Relaxed structures from a DFT study of these cases:
- (2,4-dimethylpentadienyl)(ethylcyclopentadienyl)ruthenium adsorbed on bare Mo(110)
- the reaction Ru(EtCp)(dmpd) → C14H19Ru* + H* (by C-H scission; Ru(EtCp)(dmpd) = (2,4-dimethylpentadienyl)(ethylcyclopentadienyl)ruthenium) on bare Mo(110)
- the reaction Ru(EtCp)(dmpd) → Ru(EtCp)* + dmpd* (Ru(EtCp)(dmpd) = (2,4-dimethylpentadienyl)(ethylcyclopentadienyl)ruthenium) on bare Mo(110)
- the reaction Ru(EtCp)(dmpd) → Ru(dmpd)* + EtCp* (Ru(EtCp)(dmpd) = (2,4-dimethylpentadienyl)(ethylcyclopentadienyl)ruthenium) on bare Mo(110)

They can include metastable forms and reference structures, such as a clean host or a free molecule. Learned potentials proposed many of the starting structures, and made any amorphous part.

A slab (C14H20Mo64Ru), relaxed in r2SCAN+rVV10 with the first 32 atoms held:
99
Lattice="10.8912 0 0 -3.6304 10.2683 0 0 0 27.5" pbc="T T F"
Mo 0.908 1.284 6
Mo 3.63 1.284 6
Mo 6.353 1.284 6
Mo 9.076 1.284 6
Mo 0 3.851 6
Mo 2.723 3.851 6
Mo 5.446 3.851 6
Mo 8.168 3.851 6
Mo -0.908 6.418 6
Mo 1.815 6.418 6
Mo 4.538 6.418 6
Mo 7.261 6.418 6
Mo -1.815 8.985 6
Mo 0.908 8.985 6
Mo 3.63 8.985 6
Mo 6.353 8.985 6
Mo 0 0 8.223
Mo 2.723 0 8.223
Mo 5.446 0 8.223
Mo 8.168 0 8.223
Mo -0.908 2.567 8.223
Mo 1.815 2.567 8.223
Mo 4.538 2.567 8.223
Mo 7.261 2.567 8.223
Mo -1.815 5.134 8.223
Mo 0.908 5.134 8.223
Mo 3.63 5.134 8.223
Mo 6.353 5.134 8.223
Mo -2.723 7.701 8.223
Mo 0 7.701 8.223
Mo 2.723 7.701 8.223
Mo 5.446 7.701 8.223
Mo 0.898 1.265 10.436
Mo 9.068 1.287 10.444
Mo 2.72 3.84 10.439
Mo 0.003 3.85 10.441
Mo 8.156 3.863 10.447
Mo -0.911 6.429 10.434
Mo -1.791 8.993 10.428
Mo 6.375 8.994 10.437
Mo 3.631 1.282 10.463
Mo 6.35 1.287 10.453
Mo 5.429 3.863 10.486
Mo 1.842 6.406 10.474
Mo 4.541 6.43 10.495
Mo 7.238 6.427 10.467
Mo 0.933 8.97 10.454
Mo 3.647 8.968 10.456
Mo 0.011 0.052 12.538
Mo 2.743 -0.001 12.58
Mo 4.589 2.511 12.631
Mo 1.829 2.556 12.573
Mo 7.258 2.577 12.579
Mo 9.943 2.576 12.579
Mo -1.773 5.105 12.556
Mo 0.84 5.145 12.573
Mo -2.686 7.701 12.597
Mo -0.014 7.706 12.565
Mo 1.836 10.253 12.563
Mo 4.557 10.264 12.572
Mo 3.591 5.051 12.703
Mo 6.336 5.135 12.707
Mo 5.471 7.776 12.662
Mo 2.739 7.64 12.753
C 2.038 4.187 14.285
C 6.961 7.327 14.443
H 1.717 3.114 14.528
H 1.687 7.092 14.453
H 8.055 7.688 14.602
H 3.787 2.368 14.722
H 1.163 4.783 14.665
H 7.315 5.055 14.706
C 6.703 5.942 14.988
Ru 4.492 6.429 15.027
C 3.245 4.445 15.149
C 2.56 7.447 15.108
H 5.843 9.153 15.215
C 5.996 8.084 15.299
H 2.513 8.518 15.303
C 4.045 3.183 15.436
H 5.12 3.34 15.416
C 3.158 5.319 16.293
C 6.202 6.021 16.337
C 2.768 6.683 16.315
H 3.772 2.753 16.409
C 5.766 7.366 16.51
H 6.217 3.997 17.022
H 3.524 4.924 17.239
H 8.547 4.887 17.185
C 6.392 5.002 17.412
H 5.342 7.774 17.418
C 2.687 7.39 17.639
H 3.016 8.426 17.556
C 7.816 5.083 17.972
H 1.643 7.408 17.968
H 5.667 5.167 18.214
H 8.019 6.075 18.379
H 3.271 6.886 18.411
H 7.963 4.347 18.764

A slab (C14H20Mo64Ru), relaxed in r2SCAN+rVV10 with the first 32 atoms held:
99
Lattice="10.8912 0 0 -3.6304 10.2683 0 0 0 27.5" pbc="T T F"
Mo 0.908 1.284 6
Mo 3.63 1.284 6
Mo 6.353 1.284 6
Mo 9.076 1.284 6
Mo 0 3.851 6
Mo 2.723 3.851 6
Mo 5.446 3.851 6
Mo 8.168 3.851 6
Mo -0.908 6.418 6
Mo 1.815 6.418 6
Mo 4.538 6.418 6
Mo 7.261 6.418 6
Mo -1.815 8.985 6
Mo 0.908 8.985 6
Mo 3.63 8.985 6
Mo 6.353 8.985 6
Mo 0 0 8.223
Mo 2.723 0 8.223
Mo 5.446 0 8.223
Mo 8.168 0 8.223
Mo -0.908 2.567 8.223
Mo 1.815 2.567 8.223
Mo 4.538 2.567 8.223
Mo 7.261 2.567 8.223
Mo -1.815 5.134 8.223
Mo 0.908 5.134 8.223
Mo 3.63 5.134 8.223
Mo 6.353 5.134 8.223
Mo -2.723 7.701 8.223
Mo 0 7.701 8.223
Mo 2.723 7.701 8.223
Mo 5.446 7.701 8.223
Mo 3.641 1.269 10.445
Mo 6.348 1.292 10.447
Mo 9.065 1.304 10.436
Mo 2.709 3.831 10.429
Mo -0.023 3.86 10.445
Mo -0.901 6.417 10.447
Mo -1.795 8.986 10.433
Mo 6.368 9.003 10.45
Mo 0.894 1.27 10.45
Mo 5.417 3.861 10.463
Mo 8.15 3.862 10.457
Mo 1.835 6.399 10.468
Mo 4.548 6.435 10.472
Mo 7.255 6.416 10.455
Mo 0.922 8.972 10.454
Mo 3.642 8.971 10.474
Mo 1.762 2.494 12.497
Mo 8.154 0.049 12.608
Mo 10.887 0.005 12.553
Mo 5.369 0.065 12.58
Mo 7.234 2.579 12.589
Mo 9.939 2.57 12.584
Mo -1.748 5.088 12.585
Mo 0.883 5.143 12.645
Mo -2.683 7.725 12.599
Mo 0.038 7.692 12.581
Mo -0.885 10.239 12.59
Mo 4.542 2.563 12.656
Mo 3.545 5.061 12.706
Mo 6.35 5.175 12.678
Mo 2.766 7.713 12.677
Mo 5.542 7.68 12.679
H 5.354 9.204 14.076
H 3.394 9.258 14.133
H 7.391 5.851 14.303
C 6.914 6.901 14.414
C 4.319 8.592 14.358
H 3.341 2.54 14.524
C 3.516 3.661 14.46
H 1.279 3.94 14.497
C 2.257 4.516 14.494
H 7.894 7.531 14.555
Ru 4.343 6.332 14.878
H 0.931 6.949 15.436
C 4.369 4.235 15.535
C 2.443 5.458 15.643
H 5.311 3.775 15.804
C 6.309 6.779 15.774
C 4.334 8.364 15.795
H -0.334 4.874 15.893
H 7.346 4.928 16.193
C 1.316 6.264 16.205
H 2.336 9.061 16.167
C 3.589 5.057 16.396
C 5.369 7.632 16.407
C 3.323 9.087 16.634
C 0.169 5.39 16.717
C 7.071 5.857 16.698
H 3.61 10.141 16.721
H 8.006 6.337 17.007
H 1.699 6.885 17.019
H -0.576 6.005 17.225
H 0.529 4.636 17.421
H 3.811 5.343 17.418
H 5.273 7.503 17.483
H 6.502 5.609 17.596
H 3.251 8.667 17.639

A slab (C14H20Mo64Ru), relaxed in r2SCAN+rVV10 with the first 32 atoms held:
99
Lattice="10.8912 0 0 -3.6304 10.2683 0 0 0 27.5" pbc="T T F"
Mo 0.908 1.284 6
Mo 3.63 1.284 6
Mo 6.353 1.284 6
Mo 9.076 1.284 6
Mo 0 3.851 6
Mo 2.723 3.851 6
Mo 5.446 3.851 6
Mo 8.168 3.851 6
Mo -0.908 6.418 6
Mo 1.815 6.418 6
Mo 4.538 6.418 6
Mo 7.261 6.418 6
Mo -1.815 8.985 6
Mo 0.908 8.985 6
Mo 3.63 8.985 6
Mo 6.353 8.985 6
Mo 0 0 8.223
Mo 2.723 0 8.223
Mo 5.446 0 8.223
Mo 8.168 0 8.223
Mo -0.908 2.567 8.223
Mo 1.815 2.567 8.223
Mo 4.538 2.567 8.223
Mo 7.261 2.567 8.223
Mo -1.815 5.134 8.223
Mo 0.908 5.134 8.223
Mo 3.63 5.134 8.223
Mo 6.353 5.134 8.223
Mo -2.723 7.701 8.223
Mo 0 7.701 8.223
Mo 2.723 7.701 8.223
Mo 5.446 7.701 8.223
Mo 0.914 1.273 10.449
Mo 3.629 1.287 10.45
Mo 6.352 1.285 10.445
Mo -0.006 3.837 10.449
Mo 2.725 3.847 10.443
Mo 8.17 3.852 10.447
Mo -0.927 6.43 10.436
Mo 7.264 6.416 10.445
Mo 9.078 1.276 10.468
Mo 5.43 3.865 10.461
Mo 1.825 6.417 10.465
Mo 4.532 6.436 10.45
Mo -1.807 8.978 10.456
Mo 0.922 8.969 10.468
Mo 3.634 8.983 10.456
Mo 6.363 8.98 10.465
Mo 0.811 5.121 12.524
Mo 0.024 0.017 12.598
Mo 2.729 0.023 12.586
Mo 5.457 0.048 12.554
Mo 4.601 2.542 12.583
Mo 1.867 2.563 12.608
Mo 7.276 2.582 12.589
Mo 9.968 2.551 12.573
Mo 6.372 5.126 12.572
Mo 9.063 5.151 12.592
Mo -2.691 7.698 12.594
Mo 5.478 7.7 12.556
Mo 4.553 10.259 12.578
Mo 3.621 5.144 12.711
Mo 0.043 7.736 12.672
Mo 2.692 7.676 12.745
C 2.074 4.37 14.286
H 1.038 4.786 14.512
H 2.005 3.33 14.697
C 1.287 7.623 14.728
C 3.586 6.511 14.84
H 4.569 3.383 15.006
H 2.938 9.88 15.043
C 3.165 5.071 15.053
H 0.804 6.649 15.058
H 4.622 6.686 15.13
C 2.728 7.716 15.065
H 0.736 8.47 15.143
H 4.406 9.016 15.482
C 3.317 9.008 15.593
C 4.176 4.139 15.704
H 5.037 4.692 16.086
H 3.712 3.594 16.529
Ru 2.131 6.305 16.554
H 3.071 9.148 16.648
H 5.235 7.348 17.27
H -0.428 6.118 17.87
H 1.157 3.952 17.99
C 0.628 6.124 18.101
C 1.467 4.973 18.152
C 2.8 5.437 18.391
C 1.415 7.284 18.381
C 5.265 7.318 18.36
H 1.054 8.302 18.422
H 3.677 4.815 18.484
C 2.773 6.87 18.551
H 5.533 6.303 18.659
H 6.06 7.984 18.696
H 3.702 8.773 18.681
C 3.923 7.737 18.951
H 3.989 7.723 20.046

A slab (C14H20Mo64Ru), relaxed in r2SCAN+rVV10 with the first 32 atoms held:
99
Lattice="10.8912 0 0 -3.6304 10.2683 0 0 0 27.5" pbc="T T F"
Mo 0.908 1.284 6
Mo 3.63 1.284 6
Mo 6.353 1.284 6
Mo 9.076 1.284 6
Mo 0 3.851 6
Mo 2.723 3.851 6
Mo 5.446 3.851 6
Mo 8.168 3.851 6
Mo -0.908 6.418 6
Mo 1.815 6.418 6
Mo 4.538 6.418 6
Mo 7.261 6.418 6
Mo -1.815 8.985 6
Mo 0.908 8.985 6
Mo 3.63 8.985 6
Mo 6.353 8.985 6
Mo 0 0 8.223
Mo 2.723 0 8.223
Mo 5.446 0 8.223
Mo 8.168 0 8.223
Mo -0.908 2.567 8.223
Mo 1.815 2.567 8.223
Mo 4.538 2.567 8.223
Mo 7.261 2.567 8.223
Mo -1.815 5.134 8.223
Mo 0.908 5.134 8.223
Mo 3.63 5.134 8.223
Mo 6.353 5.134 8.223
Mo -2.723 7.701 8.223
Mo 0 7.701 8.223
Mo 2.723 7.701 8.223
Mo 5.446 7.701 8.223
Mo 3.62 1.288 10.441
Mo 8.169 3.85 10.445
Mo -0.909 6.409 10.447
Mo 4.541 6.43 10.439
Mo 0.912 8.982 10.441
Mo 0.895 1.28 10.461
Mo 6.339 1.296 10.451
Mo 9.069 1.28 10.452
Mo 0.004 3.849 10.462
Mo 2.727 3.83 10.458
Mo 5.43 3.859 10.476
Mo 1.824 6.407 10.461
Mo 7.265 6.407 10.45
Mo -1.81 8.977 10.455
Mo 3.624 8.989 10.453
Mo 6.361 8.992 10.466
Mo 5.433 0.016 12.573
Mo 8.162 0.004 12.587
Mo 10.881 0.004 12.574
Mo 1.827 2.533 12.648
Mo 7.281 2.562 12.574
Mo 9.96 2.575 12.575
Mo 6.366 5.104 12.599
Mo 9.055 5.142 12.603
Mo 0.88 5.157 12.582
Mo -2.699 7.685 12.585
Mo -0.004 7.695 12.591
Mo 5.469 7.721 12.564
Mo 2.678 7.758 12.606
Mo -0.901 10.224 12.565
Mo 4.525 2.544 12.707
Mo 3.615 5.215 12.68
H 5.492 2.988 14.487
C 5.132 5.804 14.518
H 1.152 2.279 14.636
C 3.226 3.162 14.643
H 3.34 7.92 14.706
C 2.855 4.608 14.848
H 5.553 6.778 14.83
H 5.839 4.997 14.932
C 3.71 5.77 14.952
C 2.123 2.29 15.216
C 4.583 2.801 15.15
H 1.836 4.774 15.2
H 2.444 1.256 15.334
H 1.992 6.989 15.447
C 3.076 7.069 15.382
H 4.656 1.804 15.58
H 1.791 2.69 16.182
H 3.467 7.402 16.347
Ru 4.649 4.458 16.478
H 1.475 5.521 17.32
H 6.897 3.272 17.813
H 6.711 5.967 17.818
C 6.003 3.845 18.001
C 5.901 5.281 18.025
H 4.416 2.291 18.346
C 4.698 3.333 18.287
C 1.476 5.458 18.408
C 4.572 5.645 18.373
H 1.987 3.362 18.516
C 3.805 4.442 18.491
H 4.199 6.651 18.483
H 0.448 5.307 18.74
H 1.812 6.42 18.798
C 2.368 4.319 18.884
H 2.326 4.256 19.979

A slab (C14H20Mo64Ru), relaxed in r2SCAN+rVV10 with the first 32 atoms held:
99
Lattice="10.8912 0 0 -3.6304 10.2683 0 0 0 27.5" pbc="T T F"
Mo 0.908 1.284 6
Mo 3.63 1.284 6
Mo 6.353 1.284 6
Mo 9.076 1.284 6
Mo 0 3.851 6
Mo 2.723 3.851 6
Mo 5.446 3.851 6
Mo 8.168 3.851 6
Mo -0.908 6.418 6
Mo 1.815 6.418 6
Mo 4.538 6.418 6
Mo 7.261 6.418 6
Mo -1.815 8.985 6
Mo 0.908 8.985 6
Mo 3.63 8.985 6
Mo 6.353 8.985 6
Mo 0 0 8.223
Mo 2.723 0 8.223
Mo 5.446 0 8.223
Mo 8.168 0 8.223
Mo -0.908 2.567 8.223
Mo 1.815 2.567 8.223
Mo 4.538 2.567 8.223
Mo 7.261 2.567 8.223
Mo -1.815 5.134 8.223
Mo 0.908 5.134 8.223
Mo 3.63 5.134 8.223
Mo 6.353 5.134 8.223
Mo -2.723 7.701 8.223
Mo 0 7.701 8.223
Mo 2.723 7.701 8.223
Mo 5.446 7.701 8.223
Mo 6.349 1.293 10.447
Mo 9.074 1.286 10.447
Mo 2.74 3.853 10.447
Mo 5.455 3.853 10.426
Mo -0.914 6.393 10.424
Mo 1.809 6.431 10.439
Mo -1.805 8.972 10.434
Mo 0.887 8.979 10.438
Mo 0.924 1.268 10.467
Mo 3.632 1.276 10.516
Mo 0.016 3.837 10.455
Mo 8.174 3.846 10.456
Mo 4.541 6.42 10.454
Mo 7.257 6.42 10.454
Mo 3.621 8.995 10.476
Mo 6.361 8.987 10.464
Mo 2.801 7.685 12.548
Mo -0.907 2.563 12.608
Mo 7.255 2.559 12.569
Mo -1.808 5.144 12.562
Mo 3.692 5.135 12.562
Mo 6.356 5.145 12.571
Mo 0.902 5.152 12.581
Mo -2.722 7.697 12.582
Mo 0.008 7.712 12.589
Mo 5.474 7.707 12.614
Mo -3.598 10.218 12.562
Mo 4.569 10.225 12.58
Mo 1.795 2.62 12.733
Mo 4.518 2.623 12.66
Mo -0.916 10.202 12.699
Mo 5.443 0.078 12.782
H 6.457 0.627 14.375
C 0.481 9.071 14.393
C 0.497 2.644 14.537
C 1.304 3.89 14.53
H 1.613 9.168 14.468
C 5.679 1.489 14.633
H 6.317 2.414 14.603
H 0.698 4.837 14.648
H 0.38 7.942 14.577
H -0.607 2.787 14.714
Ru 3.333 1.608 14.832
H 3.824 5.25 15.116
C 1.209 1.734 15.478
C 2.398 3.698 15.516
H -2.013 8.764 15.498
C -0.098 9.754 15.579
H 0.753 0.811 15.812
H 1.769 6.411 15.885
C 5.163 1.4 16.001
C 3.259 4.831 15.969
C -1.236 9.008 16.228
C 2.111 2.523 16.275
C 4.255 0.385 16.415
H 5.955 3.307 16.595
C 2.455 5.966 16.61
H -0.866 8.058 16.634
H 4.014 4.465 16.667
C 5.735 2.33 17.031
H 3.124 6.754 16.959
H -1.686 9.576 17.043
H 2.438 2.328 17.29
H 3.902 0.475 17.441
H 6.678 1.928 17.416
H 1.869 5.604 17.458
H 5.058 2.466 17.877

A slab (C14H20Mo64Ru), relaxed in r2SCAN+rVV10 with the first 32 atoms held:
99
Lattice="10.8912 0 0 -3.6304 10.2683 0 0 0 27.5" pbc="T T F"
Mo 0.908 1.284 6
Mo 3.63 1.284 6
Mo 6.353 1.284 6
Mo 9.076 1.284 6
Mo 0 3.851 6
Mo 2.723 3.851 6
Mo 5.446 3.851 6
Mo 8.168 3.851 6
Mo -0.908 6.418 6
Mo 1.815 6.418 6
Mo 4.538 6.418 6
Mo 7.261 6.418 6
Mo -1.815 8.985 6
Mo 0.908 8.985 6
Mo 3.63 8.985 6
Mo 6.353 8.985 6
Mo 0 0 8.223
Mo 2.723 0 8.223
Mo 5.446 0 8.223
Mo 8.168 0 8.223
Mo -0.908 2.567 8.223
Mo 1.815 2.567 8.223
Mo 4.538 2.567 8.223
Mo 7.261 2.567 8.223
Mo -1.815 5.134 8.223
Mo 0.908 5.134 8.223
Mo 3.63 5.134 8.223
Mo 6.353 5.134 8.223
Mo -2.723 7.701 8.223
Mo 0 7.701 8.223
Mo 2.723 7.701 8.223
Mo 5.446 7.701 8.223
Mo 3.63 1.286 10.441
Mo 9.083 1.295 10.441
Mo 5.448 3.85 10.442
Mo 1.809 6.411 10.44
Mo -1.809 8.982 10.444
Mo 0.907 1.278 10.458
Mo 6.357 1.28 10.459
Mo 8.169 3.849 10.456
Mo 0 3.85 10.466
Mo 2.729 3.85 10.455
Mo -0.908 6.419 10.453
Mo 4.529 6.422 10.465
Mo 7.253 6.425 10.45
Mo 0.922 8.981 10.46
Mo 3.64 8.987 10.453
Mo 6.346 8.985 10.462
Mo 0.028 0.007 12.564
Mo 2.733 0.003 12.593
Mo 5.393 0.042 12.602
Mo -0.906 2.57 12.592
Mo 1.817 2.557 12.59
Mo 4.543 2.568 12.596
Mo 7.262 2.572 12.579
Mo 0.907 5.118 12.57
Mo 3.635 5.101 12.571
Mo 6.354 5.129 12.585
Mo 9.072 5.125 12.592
Mo -2.71 7.708 12.582
Mo -0.019 7.705 12.593
Mo 2.726 7.716 12.649
Mo 4.541 10.262 12.623
Mo 5.495 7.64 12.666
C 2.953 9.363 14.523
H 0.536 7.525 14.752
H 2.201 10.125 14.816
C 2.676 7.947 14.936
C 4.384 9.625 14.882
H 8.504 0.327 14.97
C 5.024 8.305 15.042
C 3.972 7.317 15.126
H 1.689 5.333 15.243
H 6.082 8.124 15.192
H 4.131 6.272 15.357
C 1.356 7.461 15.504
C 1.397 6.041 16.032
H 1.018 8.15 16.284
H 0.415 5.74 16.398
H 2.122 5.946 16.845
Ru 3.937 8.831 16.814
H 6.721 7.007 17.505
H 6.56 9.419 17.462
H 5.712 0.485 17.777
C 5.599 9.421 17.974
C 2.975 10.24 18.127
H 5.434 6.002 18.193
H 0.626 9.002 18.226
C 6.013 6.917 18.33
C 5.135 8.135 18.41
H 9.073 0.036 18.579
H 7.328 0.642 18.569
C 2.738 8.924 18.641
H 1.204 7.381 18.667
C 3.781 7.976 18.838
C 1.326 8.449 18.854
H 3.47 6.969 19.103
H 6.599 6.816 19.249
H 1.039 8.644 19.891

A slab (C14H20Mo64Ru), relaxed in r2SCAN+rVV10 with the first 32 atoms held:
99
Lattice="10.8912 0 0 -3.6304 10.2683 0 0 0 27.5" pbc="T T F"
Mo 0.908 1.284 6
Mo 3.63 1.284 6
Mo 6.353 1.284 6
Mo 9.076 1.284 6
Mo 0 3.851 6
Mo 2.723 3.851 6
Mo 5.446 3.851 6
Mo 8.168 3.851 6
Mo -0.908 6.418 6
Mo 1.815 6.418 6
Mo 4.538 6.418 6
Mo 7.261 6.418 6
Mo -1.815 8.985 6
Mo 0.908 8.985 6
Mo 3.63 8.985 6
Mo 6.353 8.985 6
Mo 0 0 8.223
Mo 2.723 0 8.223
Mo 5.446 0 8.223
Mo 8.168 0 8.223
Mo -0.908 2.567 8.223
Mo 1.815 2.567 8.223
Mo 4.538 2.567 8.223
Mo 7.261 2.567 8.223
Mo -1.815 5.134 8.223
Mo 0.908 5.134 8.223
Mo 3.63 5.134 8.223
Mo 6.353 5.134 8.223
Mo -2.723 7.701 8.223
Mo 0 7.701 8.223
Mo 2.723 7.701 8.223
Mo 5.446 7.701 8.223
Mo 0.897 1.268 10.437
Mo 6.343 1.286 10.448
Mo 9.065 1.29 10.446
Mo 2.722 3.837 10.449
Mo 8.16 3.858 10.442
Mo -0.914 6.434 10.445
Mo -1.789 8.989 10.441
Mo 3.639 8.973 10.435
Mo 6.381 8.994 10.428
Mo 3.63 1.289 10.463
Mo 0.004 3.855 10.452
Mo 5.426 3.87 10.497
Mo 1.843 6.4 10.483
Mo 4.525 6.44 10.451
Mo 7.249 6.419 10.455
Mo 0.936 8.959 10.46
Mo 10.873 0.043 12.528
Mo 8.156 0.01 12.563
Mo 4.593 2.497 12.638
Mo 1.807 2.55 12.58
Mo 7.264 2.569 12.595
Mo 9.933 2.588 12.58
Mo -1.803 5.118 12.565
Mo 0.834 5.147 12.595
Mo 6.351 5.108 12.611
Mo -0.017 7.683 12.588
Mo 5.452 7.737 12.575
Mo 1.844 10.24 12.558
Mo -0.909 10.262 12.601
Mo 8.127 7.711 12.688
Mo 3.601 5.038 12.782
Mo 2.764 7.65 12.794
H -1.255 8.596 13.734
C 2.021 4.109 14.313
H 1.755 7.212 14.406
H 1.68 3.032 14.533
C 6.866 7.64 14.515
H 3.95 2.237 14.654
H 1.205 4.749 14.739
C 3.331 4.346 14.945
H 7.415 5.485 14.996
Ru 4.783 6.904 15.026
C 2.658 7.59 15.067
H 6.012 9.626 15.166
C 4.108 3.108 15.338
C 6.92 6.407 15.301
H 5.174 3.309 15.443
H 2.45 8.601 15.414
C 6.206 8.585 15.401
C 3.529 5.39 15.944
C 2.98 6.692 16.146
H 3.736 2.7 16.292
C 6.37 6.614 16.596
C 5.91 7.963 16.644
H 3.976 5.001 16.861
H 6.266 4.624 17.331
H 5.438 8.433 17.495
C 2.826 7.199 17.556
H 2.965 8.279 17.611
H 8.588 5.48 17.728
C 6.424 5.634 17.72
H 1.811 6.979 17.904
H 3.52 6.713 18.244
C 7.781 5.701 18.428
H 5.622 5.832 18.436
H 7.957 6.698 18.837
H 7.827 4.981 19.245

A slab (C14H20Mo64Ru), relaxed in r2SCAN+rVV10 with the first 32 atoms held:
99
Lattice="10.8912 0 0 -3.6304 10.2683 0 0 0 27.5" pbc="T T F"
Mo 0.908 1.284 6
Mo 3.63 1.284 6
Mo 6.353 1.284 6
Mo 9.076 1.284 6
Mo 0 3.851 6
Mo 2.723 3.851 6
Mo 5.446 3.851 6
Mo 8.168 3.851 6
Mo -0.908 6.418 6
Mo 1.815 6.418 6
Mo 4.538 6.418 6
Mo 7.261 6.418 6
Mo -1.815 8.985 6
Mo 0.908 8.985 6
Mo 3.63 8.985 6
Mo 6.353 8.985 6
Mo 0 0 8.223
Mo 2.723 0 8.223
Mo 5.446 0 8.223
Mo 8.168 0 8.223
Mo -0.908 2.567 8.223
Mo 1.815 2.567 8.223
Mo 4.538 2.567 8.223
Mo 7.261 2.567 8.223
Mo -1.815 5.134 8.223
Mo 0.908 5.134 8.223
Mo 3.63 5.134 8.223
Mo 6.353 5.134 8.223
Mo -2.723 7.701 8.223
Mo 0 7.701 8.223
Mo 2.723 7.701 8.223
Mo 5.446 7.701 8.223
Mo 0.908 1.275 10.45
Mo -0.005 3.841 10.438
Mo 2.715 3.841 10.436
Mo -0.926 6.437 10.437
Mo 1.815 6.407 10.446
Mo -1.803 8.997 10.423
Mo 3.629 1.283 10.457
Mo 6.356 1.283 10.457
Mo 9.079 1.274 10.461
Mo 8.159 3.85 10.452
Mo 5.418 3.853 10.455
Mo 4.54 6.438 10.461
Mo 7.263 6.417 10.463
Mo 0.93 8.969 10.469
Mo 3.639 8.974 10.454
Mo 6.371 8.98 10.466
Mo 0.813 5.112 12.522
Mo 0.025 0.027 12.592
Mo 2.734 0.033 12.568
Mo 5.474 0.037 12.566
Mo 4.599 2.533 12.586
Mo 1.851 2.583 12.613
Mo 7.276 2.554 12.591
Mo 9.951 2.557 12.573
Mo -1.805 5.107 12.631
Mo 5.498 7.692 12.63
Mo -2.677 7.752 12.625
Mo 0.044 7.762 12.613
Mo 4.558 10.222 12.579
Mo 3.62 5.1 12.72
Mo 6.359 5.102 12.668
Mo 2.714 7.635 12.793
C 2.039 4.322 14.331
Ru 7.46 6.361 14.448
H 1.086 4.838 14.618
H 1.927 3.274 14.709
C 1.241 7.547 14.695
C 3.277 4.925 14.866
C 3.498 6.361 14.904
H 0.683 6.661 14.989
C 2.669 7.539 14.996
H 0.759 8.452 15.075
H 4.516 6.574 15.228
H 4.098 3.005 15.401
H 9.554 3.286 15.466
H 2.753 9.634 15.525
H 4.306 8.799 15.64
C 4.148 4.051 15.732
H 5.189 4.362 15.676
C 3.23 8.689 15.801
H -0.906 5.646 15.942
H -1.596 8.255 15.933
H 7.104 3.313 16.029
C -1.891 6.043 16.129
C -2.249 7.422 16.143
C 9.191 3.109 16.487
C 7.86 5.262 16.487
C 7.264 7.502 16.467
H 9.115 2.028 16.618
H 6.686 8.409 16.553
C 7.839 3.775 16.697
C 6.786 6.177 16.685
H 3.821 4.082 16.781
H 3.054 8.521 16.871
H 5.789 5.919 17.005
H -0.951 3.488 17.185
H 7.486 3.576 17.716

A slab (C14H20Mo64Ru), relaxed in r2SCAN+rVV10 with the first 32 atoms held:
99
Lattice="10.8912 0 0 -3.6304 10.2683 0 0 0 27.5" pbc="T T F"
Mo 0.908 1.284 6
Mo 3.63 1.284 6
Mo 6.353 1.284 6
Mo 9.076 1.284 6
Mo 0 3.851 6
Mo 2.723 3.851 6
Mo 5.446 3.851 6
Mo 8.168 3.851 6
Mo -0.908 6.418 6
Mo 1.815 6.418 6
Mo 4.538 6.418 6
Mo 7.261 6.418 6
Mo -1.815 8.985 6
Mo 0.908 8.985 6
Mo 3.63 8.985 6
Mo 6.353 8.985 6
Mo 0 0 8.223
Mo 2.723 0 8.223
Mo 5.446 0 8.223
Mo 8.168 0 8.223
Mo -0.908 2.567 8.223
Mo 1.815 2.567 8.223
Mo 4.538 2.567 8.223
Mo 7.261 2.567 8.223
Mo -1.815 5.134 8.223
Mo 0.908 5.134 8.223
Mo 3.63 5.134 8.223
Mo 6.353 5.134 8.223
Mo -2.723 7.701 8.223
Mo 0 7.701 8.223
Mo 2.723 7.701 8.223
Mo 5.446 7.701 8.223
Mo 0.912 1.299 10.443
Mo 3.624 1.277 10.431
Mo 6.344 1.283 10.435
Mo 0.002 3.857 10.442
Mo 2.744 3.866 10.441
Mo -0.903 6.413 10.439
Mo 7.277 6.424 10.443
Mo 6.342 8.973 10.444
Mo 9.075 1.28 10.461
Mo 5.446 3.849 10.473
Mo 8.18 3.833 10.465
Mo 1.823 6.414 10.465
Mo 4.543 6.422 10.456
Mo -1.824 8.989 10.466
Mo 0.889 8.996 10.463
Mo 3.618 8.991 10.458
Mo 8.094 0.008 12.547
Mo 1.767 2.537 12.591
Mo 4.527 2.513 12.601
Mo -1.774 5.133 12.584
Mo 0.902 5.154 12.553
Mo 6.432 5.222 12.6
Mo -2.687 7.668 12.558
Mo -0.004 7.698 12.594
Mo 2.727 7.685 12.579
Mo 5.425 7.708 12.565
Mo 1.783 10.259 12.585
Mo 2.707 0.042 12.694
Mo 7.222 2.547 12.665
Mo -0.875 2.561 12.689
Mo 3.651 5.093 12.687
Mo 7.225 10.2 12.671
Ru 5.637 3.999 14.506
C 1.852 1.449 14.625
C 0.577 2.272 14.635
C 1.444 0.033 14.738
C 10.367 1.27 14.697
C -3.611 10.22 14.904
H 3.08 5.496 14.984
H 9.403 1.526 15.126
H -1.534 9.529 15.139
H 2.686 1.8 15.226
H 4.596 7.324 15.303
H 7.115 1.558 15.402
H -0.503 3.93 15.441
H 1.213 4.204 15.36
C 3.789 4.762 15.407
H 6.755 9.404 15.378
C 7.046 2.626 15.601
C 0.466 3.442 15.603
H 7.989 3.162 15.658
H 3.276 3.898 15.81
C 4.905 5.356 16.108
C 5.047 6.846 16.182
H 4.759 1.31 16.292
H 6.095 7.145 16.25
C 5.955 3.088 16.396
C 5.961 4.539 16.578
H 6.892 5.036 16.844
C 4.945 2.145 16.973
C 0.592 3.023 17.067
H 4.517 7.226 17.061
H 4.003 2.637 17.214
H -0.185 2.303 17.334
H 1.557 2.549 17.261
H 0.499 3.885 17.73
H 5.335 1.728 17.91
